Relaxed surfaces of Ir3Si5 (P21/c)

Miller indices refer to the conventional cell with roughly a = 6.4 Å, b = 14.2 Å, c = 11.6 Å, beta = 116.5°. A slab's termination, or an adsorbate's site, needn't be the most stable one. Unless it was free, the lattice is the bulk crystal's, which may come from another functional.

A (10-1) slab with O added as an adsorbate (48 Ir, 1 O and 80 Si atoms), relaxed in HSE06+D4 with the first 92 atoms held:
129
Lattice="10.4242 0 0 0 14.2235 0 0 0 26.7404" pbc="T T F"
Si 3.058 12.735 6.13
Si 8.675 10.598 6.175
Si 7.048 7.265 6.279
Si 4.17 9.509 6.27
Ir 6.471 9.452 6.502
Si 6.703 13.394 6.732
Si 10.111 0.648 6.808
Si 0.612 6.869 6.758
Ir 9.122 8.389 6.841
Si 4.198 2.099 6.939
Si 8.04 4.142 6.955
Ir 2.152 0.618 7.09
Ir 9.006 12.715 7.084
Ir 2.373 10.63 7.166
Ir 4.984 11.817 7.303
Si 0.943 12.563 7.344
Si 3.949 5.499 7.409
Ir 10.331 4.696 7.624
Ir 2.571 3.536 7.68
Ir 2.706 7.661 7.732
Ir 6.279 5.675 7.847
Si 4.355 14.005 7.845
Ir 6.174 1.246 7.88
Si 8.681 6.32 7.928
Si 5.17 7.918 7.902
Si 0.67 9.252 7.92
Si 7.147 11.183 8.064
Ir 8.921 2.322 8.182
Si 0.844 2.18 8.533
Si 8.234 0.131 8.59
Si 1.817 5.584 8.685
Si 6.619 3.444 8.781
Si 8.658 8.675 9.141
Si 3.772 10.689 9.099
Si 9.57 12.039 9.283
Si 2.181 14.043 9.283
Ir 1.498 11.869 9.674
Si 3.284 3.109 9.856
Si 1.867 7.921 9.933
Si 6.127 0.164 9.983
Si 9.832 4.894 9.95
Si 5.246 6.238 9.954
Ir 4.277 12.891 10.029
Ir 4.225 8.526 10.129
Ir 7.764 6.486 10.162
Ir 7.917 10.697 10.277
Si 9.483 1.607 10.437
Ir 0.127 9.451 10.381
Si 6.565 8.72 10.548
Ir 5.469 2.346 10.65
Ir 8.11 3.577 10.799
Ir 1.398 1.437 10.906
Ir 8.299 13.613 10.912
Ir 1.342 5.799 11.044
Si 9.908 7.286 11.041
Si 3.745 0.8 11.072
Si 0.353 13.354 11.138
Si 2.332 10.208 11.21
Si 6.213 12.009 11.194
Ir 4.103 4.76 11.442
Si 6.489 4.958 11.825
Si 3.423 6.954 11.78
Si 7.384 1.535 11.875
Si 1.846 3.598 11.955
Si 9.359 10.626 12.285
Si 4.716 9.266 12.416
Si 3.82 12.688 12.365
Si 7.782 7.269 12.46
Ir 7.102 9.463 12.798
Si 4.991 2.215 13.046
Si 8.873 4.016 13.03
Si 0.428 0.869 13.102
Si 1.297 6.938 13.2
Ir 9.862 8.425 13.197
Si 7.459 13.423 13.169
Ir 2.906 0.61 13.328
Ir 9.807 12.786 13.335
Ir 3.095 10.647 13.442
Ir 5.736 11.878 13.59
Si 4.64 5.503 13.692
Si 1.722 12.616 13.803
Ir 0.654 4.772 13.86
Ir 3.288 3.526 13.963
Ir 6.98 5.697 14.111
Ir 3.441 7.737 14.079
Ir 6.928 1.332 14.211
Si 9.338 6.302 14.308
Si 5.959 7.986 14.287
Si 1.373 9.33 14.29
Si 5.078 14.059 14.257
Si 7.92 11.114 14.385
Ir 9.707 2.355 14.566
Si 1.62 2.207 14.933
Si 9.015 0.187 14.953
Si 7.342 3.538 15.049
Si 2.561 5.547 15.065
Si 4.65 10.746 15.393
Si 9.382 8.698 15.509
Si 2.936 14.08 15.613
Si 10.34 12.051 15.667
Ir 2.258 11.888 16.025
Si 3.981 3.029 16.128
Si 6.828 0.164 16.35
Si 0.121 4.997 16.267
Si 2.546 7.899 16.29
Ir 4.991 12.944 16.31
Ir 8.559 6.616 16.449
Ir 4.926 8.549 16.359
Si 6.187 6.142 16.462
Ir 8.621 10.726 16.549
Ir 0.887 9.536 16.59
Ir 6.126 2.346 16.741
Si 7.25 8.715 16.749
Si 10.193 1.707 16.828
Ir 8.741 3.685 16.921
Ir 2.134 1.496 17.119
Si 3.205 10.09 17.177
Ir 9.01 13.629 17.152
Ir 2.12 5.822 17.346
Si 6.963 12.111 17.291
Si 4.443 0.796 17.422
Si 0.204 7.342 17.361
Si 1.028 13.6 17.369
Ir 4.743 4.673 17.758
Si 4.237 6.878 17.839
Si 2.489 3.6 18.02
Si 8.006 1.626 18.078
Si 6.854 3.817 18.402
O 7.622 2.625 19.408

A (10-1) slab with S added as an adsorbate (48 Ir, 1 S and 80 Si atoms), relaxed in HSE06+D4 with the first 92 atoms held:
129
Lattice="10.4242 0 0 0 14.2235 0 0 0 26.7404" pbc="T T F"
Si 3.058 12.735 6.13
Si 8.675 10.598 6.175
Si 7.048 7.265 6.279
Si 4.17 9.509 6.27
Ir 6.471 9.452 6.502
Si 6.703 13.394 6.732
Si 10.111 0.648 6.808
Si 0.612 6.869 6.758
Ir 9.122 8.389 6.841
Si 4.198 2.099 6.939
Si 8.04 4.142 6.955
Ir 2.152 0.618 7.09
Ir 9.006 12.715 7.084
Ir 2.373 10.63 7.166
Ir 4.984 11.817 7.303
Si 0.943 12.563 7.344
Si 3.949 5.499 7.409
Ir 10.331 4.696 7.624
Ir 2.571 3.536 7.68
Ir 2.706 7.661 7.732
Ir 6.279 5.675 7.847
Si 4.355 14.005 7.845
Ir 6.174 1.246 7.88
Si 8.681 6.32 7.928
Si 5.17 7.918 7.902
Si 0.67 9.252 7.92
Si 7.147 11.183 8.064
Ir 8.921 2.322 8.182
Si 0.844 2.18 8.533
Si 8.234 0.131 8.59
Si 1.817 5.584 8.685
Si 6.619 3.444 8.781
Si 8.658 8.675 9.141
Si 3.772 10.689 9.099
Si 9.57 12.039 9.283
Si 2.181 14.043 9.283
Ir 1.498 11.869 9.674
Si 3.284 3.109 9.856
Si 1.867 7.921 9.933
Si 6.127 0.164 9.983
Si 9.832 4.894 9.95
Si 5.246 6.238 9.954
Ir 4.277 12.891 10.029
Ir 4.225 8.526 10.129
Ir 7.764 6.486 10.162
Ir 7.917 10.697 10.277
Si 9.483 1.607 10.437
Ir 0.127 9.451 10.381
Si 6.565 8.72 10.548
Ir 5.469 2.346 10.65
Ir 8.11 3.577 10.799
Ir 1.398 1.437 10.906
Ir 8.299 13.613 10.912
Ir 1.342 5.799 11.044
Si 9.908 7.286 11.041
Si 3.745 0.8 11.072
Si 0.353 13.354 11.138
Si 2.332 10.208 11.21
Si 6.213 12.009 11.194
Ir 4.103 4.76 11.442
Si 6.489 4.958 11.825
Si 3.423 6.954 11.78
Si 7.384 1.535 11.875
Si 1.846 3.598 11.955
Si 9.359 10.626 12.285
Si 4.716 9.266 12.416
Si 3.82 12.688 12.365
Si 7.782 7.269 12.46
Ir 7.102 9.463 12.798
Si 4.991 2.215 13.046
Si 8.873 4.016 13.03
Si 0.428 0.869 13.102
Si 1.297 6.938 13.2
Ir 9.862 8.425 13.197
Si 7.459 13.423 13.169
Ir 2.906 0.61 13.328
Ir 9.807 12.786 13.335
Ir 3.095 10.647 13.442
Ir 5.736 11.878 13.59
Si 4.64 5.503 13.692
Si 1.722 12.616 13.803
Ir 0.654 4.772 13.86
Ir 3.288 3.526 13.963
Ir 6.98 5.697 14.111
Ir 3.441 7.737 14.079
Ir 6.928 1.332 14.211
Si 9.338 6.302 14.308
Si 5.959 7.986 14.287
Si 1.373 9.33 14.29
Si 5.078 14.059 14.257
Si 7.92 11.114 14.385
Ir 9.707 2.355 14.566
Si 9.026 0.185 14.932
Si 1.629 2.193 14.931
Si 7.413 3.541 15.107
Si 2.561 5.524 15.081
Si 4.569 10.761 15.423
Si 9.382 8.633 15.503
Si 2.962 14.072 15.618
Si 10.354 12.034 15.665
Ir 2.276 11.88 16.035
Si 4.058 3.025 16.13
Si 2.479 7.875 16.244
Si 0.099 4.911 16.264
Si 5.993 6.293 16.293
Ir 4.928 8.532 16.331
Ir 5.019 12.954 16.317
Si 6.837 0.2 16.352
Ir 8.466 6.556 16.456
Ir 8.638 10.67 16.53
Ir 0.851 9.518 16.586
Si 7.282 8.698 16.73
Si 10.259 1.665 16.859
Ir 6.201 2.395 16.867
Ir 8.805 3.582 17.025
Ir 2.191 1.491 17.111
Ir 9.047 13.586 17.097
Si 6.996 12.098 17.218
Ir 2.042 5.825 17.347
Si 3.105 10.051 17.259
Si 4.496 0.819 17.442
Si 0.137 7.316 17.416
Si 1.081 13.571 17.376
Ir 4.725 4.807 17.648
Si 7.017 4.701 17.896
Si 8.138 1.479 18.032
Si 2.425 3.625 17.956
Si 4.04 6.976 17.968
S 4.428 9.058 18.727

A (102) slab (96 Ir and 160 Si atoms), relaxed in r2SCAN:
256
Lattice="14.2235 0 0 0 20.7744 0 0 0 26.7366" pbc="T T F"
Si 12.742 7.884 7.384
Si 8.594 18.271 7.384
Si 14.057 1.474 7.503
Si 9.5 8.809 7.48
Si 7.278 11.861 7.503
Si 11.835 19.196 7.48
Si 2.771 5.332 7.556
Si 4.341 15.719 7.556
Ir 11.845 0.735 7.777
Si 10.561 2.795 7.772
Ir 9.49 11.123 7.777
Si 10.774 13.182 7.772
Si 2.068 9.024 7.864
Si 5.043 19.412 7.864
Si 0.63 4.521 7.964
Si 6.952 5.361 8.023
Si 6.482 14.908 7.964
Si 0.16 15.748 8.023
Ir 12.792 3.39 8.138
Ir 8.543 13.778 8.138
Ir 8.37 3.409 8.243
Ir 12.965 13.796 8.243
Si 7.963 1.074 8.275
Ir 0.638 6.968 8.269
Si 13.372 11.462 8.275
Ir 6.474 17.355 8.269
Ir 10.645 7.08 8.435
Ir 10.69 17.467 8.435
Si 12.599 5.711 8.536
Si 5.572 8.753 8.475
Si 8.736 16.098 8.536
Si 1.54 19.14 8.475
Ir 11.874 9.709 8.631
Ir 9.461 20.096 8.631
Ir 3.567 7.447 8.734
Ir 3.545 17.834 8.734
Ir 4.755 4.818 8.764
Ir 2.356 15.205 8.764
Si 6.105 2.877 8.895
Si 1.007 13.265 8.895
Ir 7.713 7.469 8.977
Si 7.85 9.862 9.041
Ir 13.622 17.856 8.977
Si 13.485 20.25 9.041
Ir 5.677 0.506 9.126
Ir 1.31 0.705 9.131
Si 14.057 9.116 9.128
Ir 1.435 10.894 9.126
Ir 5.802 11.092 9.131
Si 7.278 19.504 9.128
Si 9.238 5.428 9.308
Si 12.097 15.815 9.308
Ir 2.309 3.534 9.416
Ir 4.803 13.921 9.416
Si 3.516 1.34 9.808
Si 0.135 2.69 9.798
Si 3.596 11.728 9.808
Si 6.977 13.077 9.798
Si 5.579 6.674 9.904
Si 1.533 17.061 9.904
Si 11.083 0.445 10.016
Si 2.25 5.931 10.005
Si 10.252 10.832 10.016
Si 4.861 16.318 10.005
Si 3.149 9.188 10.324
Si 3.963 19.575 10.324
Si 11.963 3.762 10.384
Si 9.372 14.149 10.384
Si 8.663 3.011 10.481
Si 14.057 6.944 10.502
Si 10.707 8.314 10.465
Si 12.672 13.399 10.481
Si 7.278 17.331 10.502
Si 10.628 18.702 10.465
Ir 11.894 6.149 10.87
Ir 9.441 16.536 10.87
Si 5.066 4.188 10.982
Si 2.045 14.575 10.982
Si 0.188 0.52 11.226
Si 6.923 10.908 11.226
Si 8.028 6.708 11.281
Ir 12.902 8.972 11.33
Ir 8.544 9.108 11.29
Si 0.81 10.162 11.271
Si 13.307 17.096 11.281
Ir 8.433 19.359 11.33
Ir 12.791 19.495 11.29
Si 6.302 20.549 11.271
Ir 6.5 2.176 11.421
Ir 0.611 12.563 11.421
Ir 10.691 2.195 11.588
Si 1.581 3.897 11.642
Ir 10.644 12.583 11.588
Si 5.531 14.284 11.642
Ir 9.487 4.875 11.736
Ir 11.848 15.262 11.736
Ir 4.742 10.335 11.786
Ir 2.37 20.722 11.786
Si 8.665 0.907 11.874
Si 12.67 11.294 11.874
Ir 3.601 2.625 11.955
Ir 3.51 13.012 11.955
Ir 13.62 2.629 12.125
Ir 7.716 13.016 12.125
Ir 1.343 6.212 12.209
Si 6.254 8.521 12.203
Ir 5.769 16.599 12.209
Si 0.858 18.909 12.203
Si 7.311 4.313 12.317
Si 13.432 5.039 12.266
Ir 5.746 6.154 12.263
Si 14.024 14.7 12.317
Si 7.904 15.426 12.266
Ir 1.365 16.541 12.263
Si 12.09 0.627 12.635
Ir 2.34 9.003 12.631
Si 9.245 11.014 12.635
Ir 4.772 19.39 12.631
Si 0.153 8.207 13.011
Si 6.959 18.594 13.011
Si 1.619 1.812 13.106
Si 3.547 6.862 13.07
Si 5.493 12.199 13.106
Si 3.565 17.249 13.07
Si 4.867 1.045 13.154
Si 11.093 6.03 13.172
Si 2.245 11.433 13.154
Si 10.243 16.418 13.172
Si 3.981 4.357 13.565
Si 8.731 8.575 13.63
Si 11.978 9.342 13.583
Si 3.131 14.744 13.565
Si 12.604 18.962 13.63
Si 9.357 19.729 13.583
Si 7.265 2.18 13.725
Si 10.658 3.525 13.667
Si 14.07 12.568 13.725
Si 10.677 13.913 13.667
Ir 9.452 1.384 14.106
Si 4.978 9.761 14.101
Ir 11.884 11.771 14.106
Si 2.134 20.148 14.101
Si 0.199 6.074 14.42
Si 6.912 16.461 14.42
Si 13.366 1.866 14.533
Ir 8.454 4.176 14.528
Ir 12.858 4.234 14.473
Si 6.32 5.348 14.471
Si 7.969 12.253 14.533
Ir 8.477 14.621 14.473
Ir 12.881 14.563 14.528
Si 0.792 15.736 14.471
Ir 6.508 7.758 14.611
Ir 0.604 18.146 14.611
Ir 10.713 7.762 14.782
Ir 10.622 18.15 14.782
Si 1.554 9.48 14.862
Si 5.558 19.868 14.862
Ir 11.854 0.052 14.95
Ir 2.376 5.512 15.001
Ir 9.481 10.44 14.95
Ir 4.736 15.9 15.001
Si 8.693 6.491 15.095
Ir 3.579 8.192 15.149
Si 12.642 16.878 15.095
Ir 3.533 18.579 15.149
Ir 13.612 8.211 15.315
Ir 7.723 18.598 15.315
Ir 1.432 1.28 15.447
Ir 5.791 1.415 15.406
Ir 5.68 11.667 15.447
Ir 1.321 11.803 15.406
Si 7.921 0.225 15.466
Si 0.916 3.679 15.455
Si 7.3 9.867 15.51
Si 13.414 10.613 15.466
Si 6.196 14.066 15.455
Si 14.035 20.254 15.51
Si 12.178 6.199 15.755
Si 9.157 16.587 15.755
Ir 4.782 4.239 15.867
Ir 2.33 14.626 15.867
Si 6.946 3.443 16.234
Si 0.166 13.831 16.234
Si 3.595 2.073 16.272
Si 1.551 7.376 16.256
Si 3.517 12.46 16.272
Si 5.561 17.763 16.256
Si 10.26 1.2 16.412
Si 4.851 6.625 16.352
Si 11.075 11.587 16.412
Si 2.261 17.012 16.352
Si 9.362 4.456 16.732
Si 3.971 9.942 16.72
Si 11.973 14.843 16.732
Si 3.14 20.33 16.72
Si 12.691 3.714 16.833
Si 8.644 14.101 16.833
Si 7.247 7.697 16.939
Si 10.628 9.047 16.928
Si 14.089 18.084 16.939
Si 10.708 19.434 16.928
Ir 9.421 6.853 17.321
Ir 11.914 17.24 17.321
Si 2.126 4.96 17.429
Si 4.985 15.347 17.429
Si 6.945 1.271 17.609
Ir 8.422 9.682 17.606
Ir 12.789 9.881 17.611
Si 0.167 11.658 17.609
Ir 12.913 20.07 17.606
Ir 8.547 20.268 17.611
Si 0.739 0.525 17.696
Si 6.373 10.912 17.696
Ir 0.602 2.918 17.759
Si 13.216 7.51 17.842
Ir 6.51 13.305 17.759
Si 8.119 17.897 17.842
Ir 10.679 2.941 18.003
Ir 11.867 5.569 17.972
Ir 10.656 13.328 18.003
Ir 9.468 15.957 17.972
Ir 4.762 0.679 18.106
Ir 2.35 11.066 18.106
Si 5.487 4.676 18.201
Si 1.624 15.064 18.201
Si 12.684 1.635 18.262
Ir 3.533 3.307 18.301
Si 8.651 12.022 18.262
Ir 3.579 13.694 18.301
Ir 7.749 3.419 18.467
Ir 1.258 6.978 18.494
Si 0.852 9.313 18.461
Ir 13.586 13.807 18.467
Ir 5.854 17.365 18.494
Si 6.26 19.7 18.461
Ir 5.68 6.997 18.598
Ir 1.431 17.384 18.598
Si 14.063 5.026 18.714
Si 7.272 15.414 18.714
Si 7.741 5.867 18.772
Si 13.594 16.254 18.772
Si 9.18 1.363 18.873
Si 12.155 11.75 18.873
Si 3.449 7.592 18.965
Ir 4.733 9.652 18.96
Si 3.663 17.979 18.965
Ir 2.378 20.039 18.96
Si 9.882 5.055 19.181
Si 6.945 8.914 19.234
Si 11.453 15.442 19.181
Si 0.167 19.301 19.234
Si 2.388 1.578 19.256
Si 4.723 11.965 19.256
Si 5.63 2.503 19.352
Si 1.482 12.891 19.352

A (011) slab (48 Ir and 80 Si atoms), relaxed in r2SCAN:
128
Lattice="6.4268 0 0 1.2661 17.5888 0 0 0 32.8618" pbc="T T F"
Si 5.802 6.353 7.514
Si 2.45 5.019 7.85
Ir 4.625 4.525 8.337
Ir 1.471 7.111 8.252
Si 1.45 9.394 8.432
Ir 5.625 8.733 8.467
Si 3.795 7.154 8.781
Si 4.201 10.507 8.757
Si 5.095 2.272 9.053
Si 7.099 12.938 9.554
Ir 0.802 4.598 9.706
Si 1.058 2.001 9.828
Si 3.029 3.675 9.899
Ir 2.209 11.029 9.905
Si 3.986 14.631 9.871
Si 6.312 10.431 10.089
Si 5.067 5.369 10.442
Si 0.736 7.061 10.436
Ir 4.796 12.399 10.354
Ir 1.706 14.967 10.585
Ir 3.429 1.54 10.706
Ir 5.33 16.427 10.804
Ir 4.826 7.651 10.966
Si 2.64 12.911 11.317
Si 3.228 9.458 11.399
Si 5.997 14.231 11.42
Si 3.042 16.849 11.352
Si 6.419 3.42 11.73
Si 2.015 5.13 11.726
Si 5.103 0.694 12.134
Ir 0.964 1.263 12.226
Ir 4.132 4.036 12.222
Ir 5.436 10.187 12.285
Ir 2.21 7.429 12.352
Si 1.291 10.869 12.462
Si 4.341 6.312 12.834
Si 6.378 8.033 12.783
Si 4.721 12.344 12.922
Si 1.865 14.926 12.933
Si 5.106 16.184 13.106
Si 3.15 2.024 13.151
Ir 1.47 3.803 13.615
Ir 2.352 12.714 13.64
Ir 6.137 14.129 13.821
Ir 3.002 9.89 13.914
Si 1.224 6.089 14.121
Ir 2.992 16.709 14.142
Si 5.561 4.341 14.161
Si 0.175 1.169 14.436
Si 3.219 7.682 14.625
Si 5.287 9.436 14.577
Si 3.867 14.339 14.571
Ir 4.251 0.457 14.674
Si 7.119 16.213 14.785
Ir 5.515 6.913 14.913
Si 7.092 12.586 15.489
Si 2.524 4.408 15.731
Si 1.637 9.462 15.828
Si 3.691 11.074 15.915
Si 2.213 0.772 15.992
Ir 0.819 2.708 16.19
Ir 1.657 6.97 16.343
Si 4.957 1.955 16.421
Ir 4.824 4.379 16.393
Si 2.736 15.634 16.441
Ir 6.036 10.619 16.519
Ir 2.869 13.21 16.469
Ir 6.874 14.881 16.672
Si 4.002 6.515 16.946
Si 5.48 16.817 16.869
Si 6.056 8.127 17.034
Si 5.169 13.181 17.131
Si 0.601 5.003 17.373
Ir 2.178 10.676 17.949
Si 0.574 1.376 18.077
Si 4.474 9.907 18.237
Ir 3.442 17.132 18.188
Si 3.826 3.25 18.291
Si 2.406 8.153 18.285
Si 7.518 16.42 18.426
Ir 4.701 0.88 18.72
Si 6.469 11.5 18.741
Si 2.132 13.248 18.701
Ir 4.691 7.699 18.948
Ir 1.556 3.46 19.041
Ir 5.341 4.875 19.222
Ir 6.223 13.786 19.247
Si 4.542 15.565 19.711
Si 2.587 1.405 19.756
Si 5.827 2.663 19.929
Si 2.972 5.245 19.94
Si 3.352 11.277 20.028
Si 1.315 9.556 20.079
Si 6.401 6.72 20.399
Ir 5.483 10.16 20.51
Ir 2.257 7.402 20.577
Ir 3.561 13.553 20.64
Ir 6.728 16.326 20.636
Si 2.589 16.895 20.728
Si 5.678 12.459 21.136
Si 1.274 14.169 21.132
Si 1.696 3.358 21.442
Si 4.651 0.74 21.51
Si 5.053 4.678 21.545
Si 4.465 8.131 21.463
Ir 2.867 9.938 21.896
Ir 2.363 1.162 22.058
Ir 4.264 16.049 22.156
Ir 5.987 2.622 22.276
Si 6.957 10.527 22.426
Si 2.626 12.22 22.42
Ir 2.897 5.19 22.508
Si 1.381 7.158 22.773
Si 3.707 2.958 22.991
Ir 5.484 6.56 22.957
Si 4.664 13.914 22.963
Si 6.635 15.588 23.034
Ir 6.891 12.991 23.156
Si 0.594 4.651 23.308
Si 2.598 15.317 23.808
Si 3.492 7.082 24.105
Si 3.898 10.435 24.081
Si 6.243 8.195 24.43
Ir 2.068 8.856 24.395
Ir 3.068 13.064 24.525
Ir 6.222 10.478 24.61
Si 5.243 12.57 25.012
Si 1.891 11.236 25.347

A (13-2) slab (72 Ir and 120 Si atoms), relaxed in r2SCAN:
192
Lattice="12.8934 0 0 1.3897 21.0168 0 0 0 25.9421" pbc="T T F"
Ir 12.585 14.04 7.392
Si 12.439 11.614 7.527
Si 2.046 14.842 7.606
Ir 10.191 10.856 7.866
Si 10.372 13.225 7.902
Si 13.043 16.347 7.902
Si 8.618 9.073 8.162
Si 7.07 3.347 8.445
Si 0.6 4.399 8.431
Si 1.881 8.702 8.384
Si 10.323 2.01 8.479
Si 4.088 5.721 8.494
Ir 1.83 6.332 8.632
Si 5.081 10.174 8.683
Ir 10.605 7.934 8.808
Ir 2.295 16.889 8.768
Si 9.748 5.745 8.906
Ir 4.066 8.015 8.916
Si 3.242 11.821 8.873
Si 7.971 20.348 8.932
Si 0.126 0.361 8.959
Si 3.301 2.134 8.976
Si 0.953 13.11 9.137
Ir 8.152 1.339 9.231
Si 4.479 17.662 9.19
Si 12.402 6.501 9.307
Ir 1.028 10.714 9.25
Ir 7.362 10.747 9.327
Ir 11.37 3.995 9.438
Ir 4.913 3.85 9.505
Si 11.675 9.983 9.452
Si 11.65 14.91 9.482
Ir 2.977 19.493 9.466
Ir 12.104 20.826 9.524
Ir 5.65 21 9.526
Ir 7.521 5.285 9.642
Ir 3.104 14.141 9.642
Si 11.041 18.459 9.562
Si 5.838 1.671 9.846
Ir 0.977 2.46 9.84
Si 9.545 11.745 9.868
Si 7.249 13.073 9.989
Ir 9.467 14.098 9.995
Si 13.645 19.027 9.998
Si 9.078 3.578 10.139
Si 2.615 4.409 10.087
Si 5.953 7.114 10.101
Si 5.35 14.677 10.266
Ir 6.328 16.832 10.306
Ir 12.726 16.894 10.271
Ir 8.216 7.92 10.394
Ir 8.766 18.511 10.364
Si 2.135 0.471 10.535
Si 9.972 20.497 10.607
Si 11.605 1.897 10.668
Si 6.459 19.151 10.737
Ir 3.463 10.229 10.767
Si 2.124 15.981 10.924
Si 8.576 16.108 10.942
Si 3.27 7.724 11.038
Si 10.481 8.379 11.079
Si 5.803 11.013 11.058
Si 1.212 9.3 11.209
Ir 13.279 14.12 11.156
Ir 1.012 6.92 11.306
Si 13.034 11.747 11.308
Si 8.411 10.061 11.359
Si 3.831 12.695 11.364
Si 5.742 4.924 11.459
Si 12.222 5 11.465
Si 7.88 1.852 11.618
Si 11.054 13.333 11.574
Si 4.362 0.518 11.821
Ir 10.753 10.788 11.769
Si 2.71 19.192 11.777
Si 12.242 20.56 11.874
Ir 5.611 2.497 12.091
Si 8.993 6.299 12.082
Ir 1.571 4.157 12.182
Ir 8.002 4.186 12.242
Ir 6.078 13.064 12.165
Si 0.683 1.98 12.332
Si 8.344 13.875 12.285
Si 5.294 17.448 12.298
Si 6.982 8.049 12.393
Si 11.727 16.531 12.354
Si 8.449 19.35 12.527
Si 4.713 9.31 12.607
Ir 4.874 6.877 12.652
Ir 13.389 18.586 12.652
Ir 11.242 6.867 12.774
Si 3.332 2.728 12.9
Si 2.629 11.074 12.948
Ir 6.815 15.688 12.949
Ir 8.662 0.047 12.96
Ir 2.221 0.169 12.979
Ir 11.302 1.532 12.993
Si 2.595 6.146 12.994
Si 1.892 14.492 13.042
Ir 3.003 17.05 12.963
Ir 9.456 17.173 12.982
Ir 6.875 10.353 13.168
Si 13.405 7.91 13.335
Ir 13.243 10.343 13.29
Ir 6.118 19.651 13.29
Si 11.059 18.887 13.415
Si 11.135 9.171 13.549
Si 6.39 0.689 13.588
Si 4.541 15.24 13.61
Si 14.213 20.789 13.644
Si 9.773 3.345 13.657
Ir 10.116 13.034 13.7
Ir 12.039 4.156 13.777
Ir 3.653 13.063 13.76
Si 9.125 10.921 13.86
Ir 12.507 14.723 13.852
Si 13.756 16.702 14.121
Si 7.266 17.676 14.068
Ir 7.365 6.432 14.173
Si 3.904 19.045 14.165
Si 10.238 15.367 14.324
Si 7.064 3.887 14.368
Si 5.896 12.22 14.477
Si 12.375 12.296 14.483
Si 1.394 4.525 14.578
Si 5.084 5.473 14.634
Si 9.707 7.159 14.583
Ir 4.213 10.3 14.636
Si 4.012 7.92 14.733
Ir 4.839 3.1 14.786
Si 12.315 6.207 14.884
Si 7.637 8.841 14.863
Si 1.954 9.496 14.904
Si 9.542 1.112 15
Si 3.1 1.239 15.018
Ir 1.761 6.991 15.175
Si 13.048 19.085 15.205
Si 6.512 15.323 15.274
Si 9.535 17.74 15.335
Si 3.09 16.748 15.407
Ir 9.902 9.3 15.548
Ir 11.79 0.388 15.636
Ir 10.741 19.726 15.578
Ir 5.392 0.326 15.671
Si 12.768 2.543 15.676
Si 12.165 10.106 15.841
Si 9.04 13.642 15.803
Ir 8.651 3.122 15.947
Si 2.61 12.81 15.855
Si 5.863 19.209 15.944
Si 10.869 4.147 15.953
Si 8.573 5.475 16.074
Ir 4.248 14.76 16.102
Si 12.279 15.549 16.096
Ir 2.12 3.079 16.301
Ir 10.597 11.934 16.3
Ir 13.204 13.37 16.437
Ir 13.857 17.237 16.416
Ir 7.403 17.411 16.418
Si 8.467 19.778 16.38
Si 6.468 2.309 16.46
Si 6.442 7.237 16.49
Ir 6.747 13.225 16.504
Ir 3.637 18.743 16.476
Ir 10.755 6.473 16.615
Si 5.716 10.718 16.635
Ir 4.196 6.505 16.692
Ir 9.966 15.881 16.711
Si 4.271 4.11 16.805
Si 2.135 20.575 16.752
Ir 1.159 9.204 17.026
Si 8.369 11.475 17.036
Si 1.923 15.086 16.966
Si 5.098 16.859 16.983
Si 11.536 17.889 17.01
Si 1.982 5.399 17.069
Ir 7.513 9.286 17.134
Ir 2.929 0.33 17.174
Si 13.037 7.046 17.259
Ir 3.394 10.888 17.31
Si 1.136 11.499 17.448
Si 4.625 12.821 17.511
Si 11.047 13.872 17.497
Si 7.794 15.21 17.463
Si 3.343 8.518 17.558
Si 9.5 8.147 17.78
Si 5.075 0.873 18.04
Si 7.745 3.994 18.04
Ir 7.927 6.364 18.076
Si 3.178 2.378 18.336
Si 5.678 5.606 18.415
Ir 5.533 3.18 18.55
